Relaxed structures from a DFT study of TiCl4 adsorbed on GaN(10-10), with one F on each top Ga and one H on each top N

They can include metastable forms and reference structures, such as a clean host or a free molecule. Learned potentials proposed many of the starting structures, and made any amorphous part.

A slab (Cl4F12Ga48H12N48Ti), relaxed in r2SCAN+rVV10 with the first 60 atoms held:
125
Lattice="10.8451 0 0 -4.9375 9.0948 0 0 0 33" pbc="T T F"
F 1.775 0.061 5
F 4.566 1.577 5.001
F 7.358 3.093 5.001
F -0.695 4.609 5
F 2.098 6.124 5
F 4.889 7.641 5
H 8.356 1.256 5.646
H 0.303 2.772 5.646
H 3.095 4.287 5.646
H 5.887 5.803 5.646
H -2.166 7.319 5.646
H 0.626 8.835 5.646
Ga 1.409 0.735 6.594
N 8.537 0.923 6.599
Ga 4.201 2.25 6.594
N 0.484 2.439 6.599
Ga 6.993 3.766 6.594
N 3.276 3.954 6.599
Ga -1.06 5.282 6.594
N 6.068 5.47 6.599
Ga 1.732 6.798 6.594
N -1.985 6.986 6.599
Ga 4.524 8.314 6.594
N 0.807 8.502 6.599
Ga 6.811 0.772 7.478
N 3.098 0.953 7.52
Ga -1.242 2.288 7.478
N 5.89 2.469 7.52
Ga 1.55 3.803 7.478
N -2.163 3.984 7.52
Ga 4.343 5.319 7.478
N 0.629 5.5 7.52
Ga -3.711 6.835 7.478
N 3.421 7.016 7.52
Ga -0.918 8.351 7.478
N -4.632 8.532 7.52
Ga 0 0 9.345
N 7.122 0.199 9.311
Ga 2.792 1.516 9.345
N -0.931 1.714 9.311
Ga 5.585 3.031 9.345
N 1.862 3.23 9.311
Ga -2.469 4.547 9.345
N 4.654 4.746 9.312
Ga 0.324 6.063 9.345
N -3.399 6.262 9.311
Ga 3.116 7.579 9.345
N -0.607 7.777 9.311
Ga 5.423 0 10.237
Ga 8.214 1.516 10.238
Ga 0.162 3.032 10.237
Ga 2.954 4.548 10.237
Ga 5.746 6.063 10.238
Ga -2.307 7.579 10.237
N 1.7 0.198 10.264
N 4.492 1.714 10.264
N 7.284 3.23 10.265
N -0.769 4.745 10.264
N 2.023 6.261 10.264
N 4.816 7.777 10.264
Ga 1.394 0.758 12.096
N 8.516 0.954 12.07
Ga 4.189 2.276 12.096
N 0.464 2.47 12.069
Ga 6.98 3.791 12.096
N 3.26 3.989 12.069
Ga -1.073 5.303 12.096
N 6.053 5.505 12.071
Ga 1.721 6.821 12.096
N -2.004 7.016 12.067
Ga 4.511 8.338 12.095
N 0.792 8.534 12.067
Ga 6.817 0.758 12.988
N 3.097 0.954 13.014
Ga 9.606 2.276 12.987
N 5.891 2.472 13.02
Ga 1.558 3.789 12.985
N 8.677 3.99 13.023
Ga 4.351 5.31 12.987
N 0.628 5.502 13.013
Ga -3.703 6.823 12.989
N 3.42 7.023 13.021
Ga -0.911 8.337 12.972
N 6.21 8.533 13.021
N 7.113 0.187 14.821
Ga 2.783 1.532 14.848
N 9.904 1.708 14.808
N 1.865 3.223 14.807
N 4.666 4.752 14.808
N -3.386 6.264 14.822
N -0.6 7.765 14.798
Ga 10.827 0.018 14.852
Ga 5.579 3.057 14.852
Ga -2.474 4.559 14.86
Ga 0.325 6.061 14.85
Ga 3.11 7.589 14.859
N 1.708 0.166 15.707
Ga 8.222 1.496 15.74
N 4.515 1.69 15.705
Ga 0.176 3.004 15.734
N 7.301 3.199 15.735
Ga 2.97 4.519 15.733
N -0.751 4.703 15.712
Ga 5.758 6.047 15.742
N 2.051 6.222 15.71
Ga -2.296 7.584 15.696
N 4.833 7.747 15.736
Ga 0.474 9.089 15.694
H 1.581 0.483 16.676
H 4.317 1.972 16.674
H 7.121 3.528 16.69
H -0.848 5.002 16.691
H 1.854 6.465 16.69
H 4.652 8.08 16.689
F 8.502 0.77 17.327
F 0.498 2.288 17.311
F 3.396 3.858 17.309
F 6.214 5.412 17.327
F -1.795 6.986 17.342
F 0.712 8.347 17.34
Cl 3.314 0.576 18.523
Cl 0.538 5.693 18.559
Ti -0.547 7.69 19.025
Cl -2.031 6.892 20.403
Cl 0.937 8.502 20.392

A slab (Cl4F12Ga48H12N48Ti), relaxed in r2SCAN+rVV10 with the first 60 atoms held:
125
Lattice="10.8451 0 0 -4.9375 9.0948 0 0 0 33" pbc="T T F"
F 1.775 0.061 5
F 4.566 1.577 5.001
F 7.358 3.093 5.001
F -0.695 4.609 5
F 2.098 6.124 5
F 4.889 7.641 5
H 8.356 1.256 5.646
H 0.303 2.772 5.646
H 3.095 4.287 5.646
H 5.887 5.803 5.646
H -2.166 7.319 5.646
H 0.626 8.835 5.646
Ga 1.409 0.735 6.594
N 8.537 0.923 6.599
Ga 4.201 2.25 6.594
N 0.484 2.439 6.599
Ga 6.993 3.766 6.594
N 3.276 3.954 6.599
Ga -1.06 5.282 6.594
N 6.068 5.47 6.599
Ga 1.732 6.798 6.594
N -1.985 6.986 6.599
Ga 4.524 8.314 6.594
N 0.807 8.502 6.599
Ga 6.811 0.772 7.478
N 3.098 0.953 7.52
Ga -1.242 2.288 7.478
N 5.89 2.469 7.52
Ga 1.55 3.803 7.478
N -2.163 3.984 7.52
Ga 4.343 5.319 7.478
N 0.629 5.5 7.52
Ga -3.711 6.835 7.478
N 3.421 7.016 7.52
Ga -0.918 8.351 7.478
N -4.632 8.532 7.52
Ga 0 0 9.345
N 7.122 0.199 9.311
Ga 2.792 1.516 9.345
N -0.931 1.714 9.311
Ga 5.585 3.031 9.345
N 1.862 3.23 9.311
Ga -2.469 4.547 9.345
N 4.654 4.746 9.312
Ga 0.324 6.063 9.345
N -3.399 6.262 9.311
Ga 3.116 7.579 9.345
N -0.607 7.777 9.311
Ga 5.423 0 10.237
Ga 8.214 1.516 10.238
Ga 0.162 3.032 10.237
Ga 2.954 4.548 10.237
Ga 5.746 6.063 10.238
Ga -2.307 7.579 10.237
N 1.7 0.198 10.264
N 4.492 1.714 10.264
N 7.284 3.23 10.265
N -0.769 4.745 10.264
N 2.023 6.261 10.264
N 4.816 7.777 10.264
Ga 1.397 0.76 12.096
N 8.516 0.955 12.07
Ga 4.188 2.275 12.096
N 0.468 2.473 12.07
Ga 6.98 3.788 12.097
N 3.261 3.989 12.07
Ga -1.071 5.305 12.096
N 6.049 5.501 12.068
Ga 1.719 6.822 12.096
N -2.001 7.019 12.068
Ga 4.51 8.337 12.096
N 0.787 8.534 12.07
Ga 6.814 0.76 12.988
N 3.099 0.957 13.021
Ga -1.234 2.274 12.986
N 5.885 2.474 13.024
Ga 1.559 3.795 12.988
N -2.164 3.987 13.015
Ga 4.35 5.307 12.989
N 0.627 5.508 13.023
Ga -3.703 6.822 12.974
N 3.417 7.018 13.021
Ga -0.912 8.338 12.989
N -4.632 8.533 13.015
Ga -0.009 0.017 14.849
N 7.111 0.192 14.81
N -0.927 1.708 14.808
N 1.873 3.237 14.81
N 4.668 4.749 14.824
N -3.393 6.25 14.8
N -0.616 7.768 14.823
Ga 2.787 1.542 14.853
Ga 5.579 3.043 14.861
Ga -2.468 4.546 14.851
Ga 0.317 6.074 14.861
Ga 3.097 7.597 14.853
N 1.723 0.175 15.708
Ga 8.229 1.488 15.735
N 4.508 1.684 15.737
Ga 0.178 3.005 15.734
N 7.303 3.187 15.713
Ga 2.966 4.532 15.743
N -0.743 4.707 15.713
Ga 5.757 6.07 15.698
N 2.04 6.232 15.737
Ga -2.318 7.574 15.697
N 4.823 7.746 15.708
Ga 0.492 9.076 15.743
H 1.526 0.455 16.677
H 4.328 2.015 16.691
H 7.207 3.485 16.693
H -0.94 4.949 16.693
H 1.86 6.563 16.691
H 4.695 8.064 16.677
F 8.551 0.774 17.312
F 0.601 2.345 17.312
F 3.42 3.901 17.33
F 6.253 5.471 17.344
F -2.085 6.833 17.344
F 0.773 8.352 17.33
Cl 6.419 8.15 18.526
Cl -2.265 4.174 18.564
Ti -3.348 6.171 19.027
Cl 6.011 5.371 20.401
Cl -1.867 6.983 20.399

A slab (Cl4F12Ga48H12N48Ti), relaxed in r2SCAN+rVV10 with the first 60 atoms held:
125
Lattice="10.8451 0 0 -4.9375 9.0948 0 0 0 33" pbc="T T F"
F 1.775 0.061 5
F 4.566 1.577 5.001
F 7.358 3.093 5.001
F -0.695 4.609 5
F 2.098 6.124 5
F 4.889 7.641 5
H 8.356 1.256 5.646
H 0.303 2.772 5.646
H 3.095 4.287 5.646
H 5.887 5.803 5.646
H -2.166 7.319 5.646
H 0.626 8.835 5.646
Ga 1.409 0.735 6.594
N 8.537 0.923 6.599
Ga 4.201 2.25 6.594
N 0.484 2.439 6.599
Ga 6.993 3.766 6.594
N 3.276 3.954 6.599
Ga -1.06 5.282 6.594
N 6.068 5.47 6.599
Ga 1.732 6.798 6.594
N -1.985 6.986 6.599
Ga 4.524 8.314 6.594
N 0.807 8.502 6.599
Ga 6.811 0.772 7.478
N 3.098 0.953 7.52
Ga -1.242 2.288 7.478
N 5.89 2.469 7.52
Ga 1.55 3.803 7.478
N -2.163 3.984 7.52
Ga 4.343 5.319 7.478
N 0.629 5.5 7.52
Ga -3.711 6.835 7.478
N 3.421 7.016 7.52
Ga -0.918 8.351 7.478
N -4.632 8.532 7.52
Ga 0 0 9.345
N 7.122 0.199 9.311
Ga 2.792 1.516 9.345
N -0.931 1.714 9.311
Ga 5.585 3.031 9.345
N 1.862 3.23 9.311
Ga -2.469 4.547 9.345
N 4.654 4.746 9.312
Ga 0.324 6.063 9.345
N -3.399 6.262 9.311
Ga 3.116 7.579 9.345
N -0.607 7.777 9.311
Ga 5.423 0 10.237
Ga 8.214 1.516 10.238
Ga 0.162 3.032 10.237
Ga 2.954 4.548 10.237
Ga 5.746 6.063 10.238
Ga -2.307 7.579 10.237
N 1.7 0.198 10.264
N 4.492 1.714 10.264
N 7.284 3.23 10.265
N -0.769 4.745 10.264
N 2.023 6.261 10.264
N 4.816 7.777 10.264
Ga 1.396 0.757 12.097
N 8.519 0.955 12.067
Ga 4.187 2.275 12.097
N 0.465 2.469 12.064
Ga 6.981 3.789 12.098
N 3.263 3.991 12.074
Ga -1.076 5.307 12.095
N 6.052 5.502 12.073
Ga 1.719 6.82 12.096
N -2.005 7.019 12.068
Ga 4.513 8.337 12.097
N 0.791 8.534 12.065
Ga 6.817 0.76 12.984
N 3.095 0.959 13.023
Ga -1.235 2.275 12.984
N 5.885 2.475 13.024
Ga 1.553 3.789 12.975
N -2.166 3.989 13.024
Ga 4.359 5.307 12.995
N 0.624 5.502 13.016
Ga -3.703 6.822 12.993
N 3.422 7.014 13.019
Ga -0.912 8.341 12.98
N -4.632 8.534 13.023
N 7.125 0.192 14.8
N -0.922 1.712 14.802
N 1.864 3.225 14.798
N 4.669 4.744 14.845
Ga 0.298 6.082 14.847
N 7.443 6.256 14.822
Ga 3.104 7.597 14.847
N -0.61 7.778 14.796
Ga -0.006 0.016 14.855
Ga 2.789 1.527 14.862
Ga 5.581 3.03 14.864
Ga 8.366 4.557 14.859
N 1.717 0.164 15.735
Ga 8.235 1.478 15.727
N 4.514 1.669 15.734
Ga 0.172 3.009 15.731
N 7.31 3.177 15.723
Ga 2.941 4.557 15.671
N -0.753 4.71 15.732
N 2.023 6.235 15.704
Ga -2.288 7.561 15.737
N 4.824 7.753 15.723
Ga 0.502 9.062 15.734
Ga 5.76 6.062 15.773
H 1.537 0.496 16.689
H 4.378 1.956 16.711
H 7.148 3.465 16.694
H -0.923 5.048 16.685
H 1.895 6.542 16.675
H 4.631 8.07 16.68
F 8.622 0.827 17.319
F 0.564 2.331 17.314
F 3.209 3.75 17.279
F -1.828 6.914 17.315
F 0.892 8.384 17.313
Cl 6.284 5.478 17.803
F 3.396 6.023 18.19
Cl 4.978 2.641 19.137
Ti 3.742 4.548 19.198
Cl 1.8 3.977 19.991
Cl 4.682 5.516 20.913

A slab (Cl4F12Ga48H12N48Ti), relaxed in r2SCAN+rVV10 with the first 60 atoms held:
125
Lattice="10.8451 0 0 -4.9375 9.0948 0 0 0 33" pbc="T T F"
F 1.775 0.061 5
F 4.566 1.577 5.001
F 7.358 3.093 5.001
F -0.695 4.609 5
F 2.098 6.124 5
F 4.889 7.641 5
H 8.356 1.256 5.646
H 0.303 2.772 5.646
H 3.095 4.287 5.646
H 5.887 5.803 5.646
H -2.166 7.319 5.646
H 0.626 8.835 5.646
Ga 1.409 0.735 6.594
N 8.537 0.923 6.599
Ga 4.201 2.25 6.594
N 0.484 2.439 6.599
Ga 6.993 3.766 6.594
N 3.276 3.954 6.599
Ga -1.06 5.282 6.594
N 6.068 5.47 6.599
Ga 1.732 6.798 6.594
N -1.985 6.986 6.599
Ga 4.524 8.314 6.594
N 0.807 8.502 6.599
Ga 6.811 0.772 7.478
N 3.098 0.953 7.52
Ga -1.242 2.288 7.478
N 5.89 2.469 7.52
Ga 1.55 3.803 7.478
N -2.163 3.984 7.52
Ga 4.343 5.319 7.478
N 0.629 5.5 7.52
Ga -3.711 6.835 7.478
N 3.421 7.016 7.52
Ga -0.918 8.351 7.478
N -4.632 8.532 7.52
Ga 0 0 9.345
N 7.122 0.199 9.311
Ga 2.792 1.516 9.345
N -0.931 1.714 9.311
Ga 5.585 3.031 9.345
N 1.862 3.23 9.311
Ga -2.469 4.547 9.345
N 4.654 4.746 9.312
Ga 0.324 6.063 9.345
N -3.399 6.262 9.311
Ga 3.116 7.579 9.345
N -0.607 7.777 9.311
Ga 5.423 0 10.237
Ga 8.214 1.516 10.238
Ga 0.162 3.032 10.237
Ga 2.954 4.548 10.237
Ga 5.746 6.063 10.238
Ga -2.307 7.579 10.237
N 1.7 0.198 10.264
N 4.492 1.714 10.264
N 7.284 3.23 10.265
N -0.769 4.745 10.264
N 2.023 6.261 10.264
N 4.816 7.777 10.264
Ga 1.393 0.759 12.095
N 8.518 0.955 12.068
Ga 4.189 2.276 12.096
N 0.467 2.473 12.072
Ga 6.981 3.792 12.097
N 3.26 3.988 12.072
Ga -1.073 5.303 12.096
N 6.048 5.503 12.072
Ga 1.721 6.819 12.097
N -2.004 7.016 12.065
Ga 4.511 8.336 12.095
N 0.792 8.534 12.067
Ga 6.819 0.76 12.984
N 3.096 0.955 13.015
Ga 9.607 2.277 12.987
N 5.89 2.474 13.021
Ga 1.562 3.79 12.996
N -2.167 3.99 13.025
Ga 4.348 5.306 12.997
N 0.627 5.5 13.016
Ga 7.14 6.822 12.983
N 3.42 7.02 13.022
Ga -0.912 8.336 12.97
N 6.209 8.534 13.02
N 7.121 0.19 14.81
Ga 2.785 1.53 14.848
N 9.905 1.71 14.807
N 1.875 3.228 14.825
N 4.656 4.747 14.827
N -3.389 6.263 14.81
N -0.606 7.764 14.795
Ga 10.823 0.018 14.851
Ga 5.581 3.056 14.853
Ga -2.471 4.562 14.864
Ga 0.32 6.061 14.85
Ga 3.108 7.588 14.858
N 1.703 0.169 15.708
Ga 8.222 1.496 15.739
N 4.522 1.68 15.698
Ga 0.177 2.999 15.74
N 7.303 3.2 15.736
N -0.745 4.701 15.726
Ga 5.762 6.047 15.744
N 2.04 6.226 15.712
Ga -2.304 7.588 15.688
N 4.831 7.745 15.736
Ga 0.481 9.082 15.68
Ga 2.969 4.523 15.785
H 1.573 0.486 16.675
H 4.335 1.936 16.674
H 7.125 3.531 16.691
H -0.862 5.008 16.699
H 1.85 6.499 16.683
H 4.65 8.078 16.689
F 8.514 0.778 17.326
F 0.478 2.269 17.317
F 6.259 5.437 17.327
F -1.841 6.889 17.299
F 0.812 8.32 17.295
Cl 3.364 3.913 17.809
F 3.523 0.178 17.889
Cl 0.393 5.888 18.801
Ti -0.682 7.908 18.884
Cl -2.343 7.462 20.227
Cl 0.62 9.045 20.217
